Relaxed structures: Zr on Ge(110)

The contact is strained to fit the semiconductor's face, in one or more orientations, and the learned potential PET-MAD chose the terminations. DFT then relaxed each cell, with the semiconductor's middle held.

A periodic cell with two interfaces (Ge112Zr55), relaxed in r2SCAN:
167
Lattice="8.0266 5.6757 0 -8.0266 5.6757 0 1.0725 1.234 40.0333" pbc="T T T"
Ge -2.007 2.838 0
Ge 2.007 2.838 0
Ge -4.013 4.257 0
Ge 0 4.257 0
Ge 4.013 4.257 0
Ge -2.007 8.514 0
Ge 2.007 8.514 0
Ge 0 9.932 0
Ge -4.013 5.676 2.007
Ge 0 5.676 2.007
Ge 4.013 5.676 2.007
Ge -6.02 7.095 2.007
Ge -2.007 7.095 2.007
Ge 2.007 7.095 2.007
Ge 6.02 7.095 2.007
Ge 0 11.351 2.007
Ge -2.007 2.838 4.013
Ge 2.007 2.838 4.013
Ge -4.013 4.257 4.013
Ge 0 4.257 4.013
Ge 4.013 4.257 4.013
Ge -2.007 8.514 4.013
Ge 2.007 8.514 4.013
Ge 0 9.932 4.013
Ge -4.013 5.676 6.02
Ge 0 5.676 6.02
Ge 4.013 5.676 6.02
Ge -6.02 7.095 6.02
Ge -2.007 7.095 6.02
Ge 2.007 7.095 6.02
Ge 6.02 7.095 6.02
Ge 0 11.351 6.02
Ge 2 3.011 7.96
Ge 4.099 4.289 7.957
Ge -1.989 8.485 7.999
Ge -0.189 4.227 8.063
Ge 2.194 8.502 8.066
Ge 0.067 9.897 8.07
Ge -1.891 2.384 8.324
Ge -4.324 4.78 8.414
Ge -0.227 0.736 9.335
Ge -5.808 6.764 9.452
Zr 0.442 7.483 9.911
Ge 4.645 5.6 9.962
Ge -1.351 5.048 10.249
Ge -2.32 7.488 10.264
Zr 4.025 8.252 10.459
Ge 2.319 5.787 10.661
Zr 3.408 3.214 10.934
Zr -1.17 10.002 10.914
Ge 1.62 9.713 11.042
Zr -4.026 5.54 11.271
Ge 6.33 6.898 11.608
Zr 0.997 0.903 11.996
Ge -0.099 5.987 12.183
Zr -1.213 3.603 12.789
Ge 1.74 4.455 12.892
Zr 1.863 7.636 13.027
Zr -1.77 7.825 13.081
Ge 0.165 9.807 13.297
Ge -3.993 3.824 13.434
Ge 4.27 3.963 13.411
Ge -4.523 7.191 13.435
Ge 4.519 7.08 13.459
Ge -0.179 1.456 14.363
Zr 6.176 5.174 14.892
Zr -6.046 5.398 14.921
Zr 0.155 5.633 15
Zr -2.781 5.616 15.082
Zr 1.691 2.956 15.247
Zr 3.126 5.632 15.33
Zr -1.987 2.923 15.666
Zr -0.159 8.488 15.786
Zr 3.012 8.504 15.929
Zr -3.298 8.341 15.95
Zr -0.131 0.969 17.24
Zr -5.266 6.82 17.699
Zr 4.895 6.832 17.815
Zr 1.416 6.713 17.853
Zr -0.109 3.83 18.065
Zr 2.942 4.145 18.089
Zr -3.538 4.339 18.069
Zr -1.518 6.556 18.093
Zr -1.739 9.751 18.149
Zr 1.281 9.864 18.157
Zr -3.427 7.961 19.877
Zr 3.095 8.039 20.006
Zr -2.086 2.834 20.331
Zr 1.696 2.332 20.483
Zr 4.501 5.293 20.474
Zr -0.023 8.183 20.468
Zr -5.12 5.228 20.583
Zr 1.012 5.324 20.567
Zr 7.637 5.824 20.566
Zr -1.911 5.804 21.457
Ge 2.732 6.598 22.249
Ge -4.192 7.062 22.431
Zr -0.186 3.319 22.487
Zr -2.014 9.201 22.512
Ge 0.948 9.734 22.562
Zr 2.791 3.946 23.099
Zr 5.448 6.621 23.06
Zr 3.842 9.563 23.122
Zr 0.311 6.821 23.631
Zr -6.581 6.504 23.708
Ge -1.659 4.751 24.137
Ge 3.067 7.152 24.684
Ge -0.749 1.935 24.782
Zr -3.191 6.698 25.031
Ge -1.374 8.78 25.062
Zr 4.343 4.809 25.511
Zr 1.493 9.378 25.489
Ge 2.799 2.603 25.617
Zr 0.622 4.185 25.833
Zr 5.035 8.695 26.008
Zr 7.068 5.418 26.312
Ge -0.499 6.809 26.428
Ge -0.547 2.178 27.334
Zr -6.122 6.346 27.289
Zr 2.178 6.895 27.345
Ge -3.157 5.476 27.618
Zr -2.81 8.386 27.672
Ge -0.013 8.946 27.799
Ge 2.743 4.241 27.866
Ge 4.881 5.964 27.906
Ge 2.963 9.56 27.932
Ge -0.874 4.446 28.271
Ge 1.036 1.122 29.873
Ge 3.022 2.688 29.864
Ge 1.105 6.638 29.912
Ge -2.911 6.82 29.9
Ge -0.905 2.661 30.108
Ge 5.058 6.996 30.123
Ge -0.778 8.207 30.071
Ge 2.988 8.289 30.096
Ge 3.095 4.029 31.982
Ge -2.954 5.476 31.997
Ge 1.114 5.456 32.032
Ge 5.079 5.463 32.019
Ge -0.925 9.752 31.992
Ge 3.03 9.78 32.023
Ge 1.061 11.213 31.989
Ge -0.916 4.095 32.063
Ge 1.072 1.234 34.013
Ge -0.934 2.653 34.013
Ge 3.079 2.653 34.013
Ge -2.941 6.91 34.013
Ge 1.072 6.91 34.013
Ge 5.086 6.91 34.013
Ge -0.934 8.329 34.013
Ge 3.079 8.329 34.013
Ge -0.934 4.072 36.02
Ge 3.079 4.072 36.02
Ge -2.941 5.491 36.02
Ge 1.072 5.491 36.02
Ge 5.086 5.491 36.02
Ge -0.934 9.748 36.02
Ge 3.079 9.748 36.02
Ge 1.072 11.166 36.02
Ge 1.072 1.234 38.027
Ge -0.934 2.653 38.027
Ge 3.079 2.653 38.027
Ge -2.941 6.91 38.027
Ge 1.072 6.91 38.027
Ge 5.086 6.91 38.027
Ge -0.934 8.329 38.027
Ge 3.079 8.329 38.027

A periodic cell with two interfaces (Ge128Zr85), relaxed in r2SCAN:
213
Lattice="-8.0266 5.6757 0 -4.0133 -11.3513 0 -4.2223 -1.256 41.6231" pbc="T T T"
Ge -6.02 -8.514 0
Ge -8.027 -7.095 0
Ge -4.013 -7.095 0
Ge -10.033 -2.838 0
Ge -6.02 -2.838 0
Ge -2.007 -2.838 0
Ge -8.027 -1.419 0
Ge -4.013 -1.419 0
Ge -6.02 2.838 0
Ge -8.027 4.257 0
Ge -6.02 -9.932 2.007
Ge -12.04 -5.676 2.007
Ge -8.027 -5.676 2.007
Ge -4.013 -5.676 2.007
Ge -10.033 -4.257 2.007
Ge -6.02 -4.257 2.007
Ge -2.007 -4.257 2.007
Ge -8.027 0 2.007
Ge -4.013 0 2.007
Ge -6.02 1.419 2.007
Ge -6.02 -8.514 4.013
Ge -8.027 -7.095 4.013
Ge -4.013 -7.095 4.013
Ge -10.033 -2.838 4.013
Ge -6.02 -2.838 4.013
Ge -2.007 -2.838 4.013
Ge -8.027 -1.419 4.013
Ge -4.013 -1.419 4.013
Ge -6.02 2.838 4.013
Ge -8.027 4.257 4.013
Ge -6.02 -9.932 6.02
Ge -12.04 -5.676 6.02
Ge -8.027 -5.676 6.02
Ge -4.013 -5.676 6.02
Ge -10.033 -4.257 6.02
Ge -6.02 -4.257 6.02
Ge -8.027 0 6.02
Ge -4.013 0 6.02
Ge -10.033 1.419 6.02
Ge -6.02 1.419 6.02
Ge -9.031 -2.387 7.531
Ge -4.498 -1.89 7.463
Ge -2.197 -2.614 7.851
Ge -4.518 -6.853 8.221
Ge -7.046 -3.71 8.304
Ge -5.96 -9.01 8.412
Ge -7.757 -6.089 8.375
Ge -5.261 1.848 8.44
Ge -8.49 4.885 8.379
Ge -7.816 0.555 9.285
Ge -5.343 -0.721 9.378
Ge -10.644 -2.357 9.472
Ge -10.316 1.585 9.759
Ge -7.09 3.254 9.766
Ge -9.8 -5.62 10.205
Ge -4.435 -5.35 10.234
Zr -8.181 -7.785 10.319
Zr -12.164 -4.447 10.513
Ge -6.287 -3.45 10.626
Zr -3.403 0.721 10.651
Ge -9.069 -0.973 10.972
Ge -9.422 4.495 11.132
Zr -3.809 -2.409 11.549
Ge -5.866 1.836 11.646
Zr -6.512 -0.843 11.774
Ge -5.795 -8.543 12.086
Zr -8.906 1.743 12.05
Ge -8.488 -6.016 12.426
Zr -11.247 -1.494 12.393
Zr -10.985 -7.04 12.575
Zr -5.864 -5.708 12.583
Zr -8.396 -3.324 12.57
Zr -5.759 -11.14 13.441
Ge -3.342 -4.448 13.384
Ge -11.169 -4.181 13.44
Ge -4.419 -0.161 13.452
Zr -8.089 -8.459 13.558
Ge -5.676 -3.1 13.586
Ge -8.628 -0.771 13.668
Zr -6.8 1.372 14.093
Ge -8.745 3.434 14.689
Zr -5.212 -8.393 14.927
Zr -9.22 -5.521 15.054
Zr -3.47 -2.28 15.285
Zr -9.867 -2.526 15.468
Zr -6.499 -1.25 15.477
Zr -6.551 -4.754 15.64
Zr -3.893 -5.894 15.688
Zr -9.278 0.899 15.701
Zr -12.062 -5.443 15.894
Zr -3.772 0.944 15.919
Zr -10.248 -8.187 16.165
Ge -7.558 -7.517 16.159
Zr -9.701 3.072 17.915
Zr -5.393 -7.395 18.019
Zr -4.656 -4.069 17.981
Zr -7.701 -2.45 17.968
Zr -7.124 0.84 18.019
Zr -8.292 -5.63 18.132
Zr -10.796 -3.554 18.193
Zr -4.586 -1.032 18.172
Zr -5.842 -10.792 18.328
Zr -10.163 -0.471 18.263
Zr -8.273 -8.968 18.537
Zr -11.156 -6.756 18.473
Zr -6.747 -4.043 20.45
Zr -12.703 -3.578 20.617
Zr -3.724 -2.806 20.634
Zr -6.56 -0.823 20.62
Zr -7.138 -7.268 20.663
Zr -4.123 -6.089 20.686
Zr -9.445 -2.228 20.696
Zr -9.149 1.112 20.695
Zr -10.386 -8.793 20.753
Zr -13.029 -6.903 20.816
Zr -10.002 -5.453 20.756
Zr -7.649 -10.789 20.882
Zr -8.074 -5.486 22.969
Zr -8.444 -8.779 23.142
Zr -5.065 -4.357 23.082
Zr -5.299 -7.48 23.235
Zr -10.714 -3.62 23.182
Zr -7.638 -2.246 23.19
Zr -4.618 -1.061 23.166
Zr -13.649 -5.185 23.344
Zr -7.176 0.91 23.302
Zr -9.769 2.814 23.314
Zr -11.116 -7.031 23.414
Zr -10.362 -0.283 23.399
Zr -6.976 -4.169 25.44
Zr -7.384 -7.25 25.495
Zr -3.787 -2.963 25.467
Zr -7.757 -10.493 25.561
Zr -9.875 -5.407 25.657
Zr -12.579 -3.583 25.699
Zr -9.598 -2.259 25.767
Zr -6.326 -0.963 25.778
Zr -10.291 -8.703 25.943
Zr -9.041 1.024 26.002
Zr -13.138 -6.942 26.15
Zr -12.348 -0.373 26.077
Ge -3.819 -1.018 27.37
Ge -11.641 -5.154 27.674
Ge -5.36 -3.884 27.658
Ge -5.576 -7.821 27.83
Ge -8.09 -1.158 27.835
Ge -8.048 -8.703 27.877
Zr -7.514 -5.502 27.993
Ge -10.491 -0.349 28.005
Ge -8.152 2.534 28.231
Zr -5.909 0.678 28.531
Zr -10.073 -7.088 28.727
Zr -10.944 2.427 28.678
Zr -14.167 -4.969 28.781
Zr -10.638 -2.94 29.072
Zr -6.592 -2.439 29.721
Zr -12.758 -0.131 29.716
Ge -4.088 -0.913 29.989
Zr -8.822 0.351 30.067
Ge -7.442 -6.709 30.432
Ge -11.902 -5.23 30.377
Ge -8.605 -4.299 30.423
Ge -13.431 -2.809 30.353
Ge -10.836 -9.057 30.627
Zr -13.124 -7.7 30.945
Zr -8.126 -9.358 31.108
Ge -10.909 1.422 31.343
Ge -6.368 -0.206 31.547
Ge -6.259 -4.542 31.55
Ge -8.749 -1.903 31.599
Ge -11.216 -1.362 31.591
Zr -9.941 -6.541 31.719
Ge -14.602 -5.753 32
Zr -4.369 -2.282 32.462
Ge -12.103 -8.168 33.486
Ge -10.272 -4.413 33.495
Ge -10.256 -9.834 33.565
Ge -8.323 -8.197 33.555
Ge -14.245 -3.882 33.616
Ge -12.038 -2.693 33.6
Ge -8.389 -2.883 33.807
Ge -10.374 2.055 33.814
Ge -6.15 -3.822 33.875
Ge -12.249 -6.932 35.603
Ge -8.236 -6.932 35.603
Ge -14.256 -5.513 35.603
Ge -10.242 -5.513 35.603
Ge -6.229 -5.513 35.603
Ge -12.249 -1.256 35.603
Ge -8.236 -1.256 35.603
Ge -4.222 -1.256 35.603
Ge -10.242 0.163 35.603
Ge -6.229 0.163 35.603
Ge -10.242 -9.769 37.61
Ge -12.249 -8.351 37.61
Ge -8.236 -8.351 37.61
Ge -14.256 -4.094 37.61
Ge -10.242 -4.094 37.61
Ge -6.229 -4.094 37.61
Ge -12.249 -2.675 37.61
Ge -8.236 -2.675 37.61
Ge -10.242 1.582 37.61
Ge -12.249 3.001 37.61
Ge -12.249 -6.932 39.616
Ge -8.236 -6.932 39.616
Ge -14.256 -5.513 39.616
Ge -10.242 -5.513 39.616
Ge -6.229 -5.513 39.616
Ge -12.249 -1.256 39.616
Ge -8.236 -1.256 39.616
Ge -4.222 -1.256 39.616
Ge -10.242 0.163 39.616
Ge -6.229 0.163 39.616

A periodic cell with two interfaces (Ge105Zr59), relaxed in r2SCAN:
164
Lattice="0 5.6757 0 -16.0532 0 0 6.4917 2.5043 40.0131" pbc="T T T"
Ge -14.047 2.838 0
Ge -10.033 2.838 0
Ge -6.02 2.838 0
Ge -2.007 2.838 0
Ge -12.04 4.257 0
Ge -8.027 4.257 0
Ge -4.013 4.257 0
Ge 0 4.257 0
Ge -14.047 1.419 2.007
Ge -10.033 1.419 2.007
Ge -6.02 1.419 2.007
Ge -2.007 1.419 2.007
Ge -12.04 5.676 2.007
Ge -8.027 5.676 2.007
Ge -4.013 5.676 2.007
Ge 0 5.676 2.007
Ge -14.047 2.838 4.013
Ge -10.033 2.838 4.013
Ge -6.02 2.838 4.013
Ge -2.007 2.838 4.013
Ge -12.04 4.257 4.013
Ge -8.027 4.257 4.013
Ge -4.013 4.257 4.013
Ge 0 4.257 4.013
Ge -14.047 1.419 6.02
Ge -10.033 1.419 6.02
Ge -6.02 1.419 6.02
Ge -2.007 1.419 6.02
Ge -12.04 5.676 6.02
Ge -8.027 5.676 6.02
Ge -4.013 5.676 6.02
Ge 0 5.676 6.02
Ge -2.112 2.831 8.024
Ge -14.014 2.971 7.986
Ge -11.944 4.391 8.147
Ge -4.018 4.45 8.104
Ge -0.088 4.347 8.343
Ge -8.829 4.795 8.317
Ge -9.388 1.783 8.408
Ge -5.819 2.662 8.391
Ge -12.506 1.115 8.902
Ge -3.776 1.141 9.079
Ge -7.591 5.91 10.292
Ge -10.831 2.498 10.448
Zr -7.979 3.02 10.384
Zr -10.669 5.295 10.632
Ge -0.37 2.124 10.745
Ge -13.532 5.171 10.657
Zr -13.579 2.343 11.089
Ge -2.843 3.656 11.105
Ge -5.614 4.721 11.176
Zr -0.221 4.942 11.216
Ge -2.676 6.362 11.288
Zr -5.137 1.974 11.513
Ge 0.664 1.259 12.937
Zr -10.407 2.51 13.063
Zr -7.757 5.315 13.05
Ge -7.608 2.421 13.349
Zr -13.171 5.282 13.308
Zr -1.831 2.448 13.45
Zr -4.173 5.108 13.464
Ge -10.451 5.397 13.554
Ge -13.029 2.461 13.917
Ge 0.549 3.949 13.967
Ge -4.501 2.315 14.2
Ge -1.658 5.302 14.33
Zr 0.671 1.082 15.646
Zr -7.034 3.758 15.774
Zr -8.899 6.57 15.778
Zr -10.597 3.875 15.932
Zr -11.989 1.043 16.002
Zr -5.841 6.543 16.004
Zr 2.278 3.842 16.196
Zr -2.631 1.214 16.312
Zr -3.934 3.972 16.32
Zr -0.835 3.773 16.464
Zr -8.84 2.723 18.345
Zr 2.237 5.753 18.428
Zr -7.311 5.545 18.474
Zr -5.754 2.749 18.606
Zr -12.055 2.914 18.586
Zr -0.778 5.855 18.567
Zr 0.788 2.777 18.717
Zr -10.435 5.632 18.654
Zr -4.168 5.777 18.712
Zr -2.525 2.965 18.947
Zr -12.321 6.605 21.014
Zr -10.476 3.496 21.106
Zr 0.797 6.521 21.195
Zr -5.763 6.631 21.24
Zr -8.652 6.876 21.161
Zr 2.39 3.851 21.286
Zr -7.446 4.081 21.322
Zr -2.477 6.723 21.371
Zr -4.016 3.739 21.469
Zr -0.982 3.695 21.558
Zr -10.477 5.67 23.209
Zr -12.088 2.525 23.613
Zr -4.052 5.702 23.666
Zr -0.815 5.807 23.687
Zr 0.893 2.568 23.777
Zr -5.827 3.015 23.788
Zr -7.246 5.886 24.011
Zr -8.953 3.035 24.075
Zr 2.392 5.383 24.052
Zr -2.363 2.935 24.785
Ge -11.191 4.196 25.552
Ge -4.741 1.64 25.783
Ge 0.157 4.216 25.793
Ge -2.398 5.811 25.97
Zr -10.781 6.904 26.042
Ge 2.65 7.159 26.145
Ge -7.361 4.188 26.172
Zr -4.668 4.409 26.661
Zr 0.03 7.041 26.654
Zr -7.173 7.234 27.079
Zr 2.606 4.082 27.288
Zr -9.702 3.981 27.842
Zr -1.375 4.125 28.078
Zr -3.484 7.329 28.168
Ge -9.639 6.731 28.402
Ge -5.786 5.694 28.853
Zr 3.568 6.945 29.106
Ge 1.039 2.606 29.164
Ge 1.021 5.478 29.218
Ge -1.149 6.804 29.212
Ge -3.743 4.311 29.559
Ge -7.624 4.16 29.731
Ge -5.709 2.401 29.833
Ge 4.165 4.017 29.751
Ge -9.837 2.596 30.266
Ge -0.76 3.438 30.754
Ge 2.526 6.945 31.829
Ge 4.365 5.292 31.935
Ge -3.546 5.358 31.906
Ge -1.444 6.806 31.936
Ge -7.563 5.305 31.96
Ge 0.57 5.384 31.997
Ge -5.577 6.771 31.983
Ge -9.627 6.662 32.087
Ge -9.561 2.504 33.993
Ge -5.548 2.504 33.993
Ge -1.535 2.504 33.993
Ge 2.478 2.504 33.993
Ge -7.555 3.923 33.993
Ge -3.542 3.923 33.993
Ge 0.472 3.923 33.993
Ge 4.485 3.923 33.993
Ge -7.555 5.342 36
Ge -3.542 5.342 36
Ge 0.472 5.342 36
Ge 4.485 5.342 36
Ge -9.561 6.761 36
Ge -5.548 6.761 36
Ge -1.535 6.761 36
Ge 2.478 6.761 36
Ge -9.561 2.504 38.006
Ge -5.548 2.504 38.006
Ge -1.535 2.504 38.006
Ge 2.478 2.504 38.006
Ge -7.555 3.923 38.006
Ge -3.542 3.923 38.006
Ge 0.472 3.923 38.006
Ge 4.485 3.923 38.006
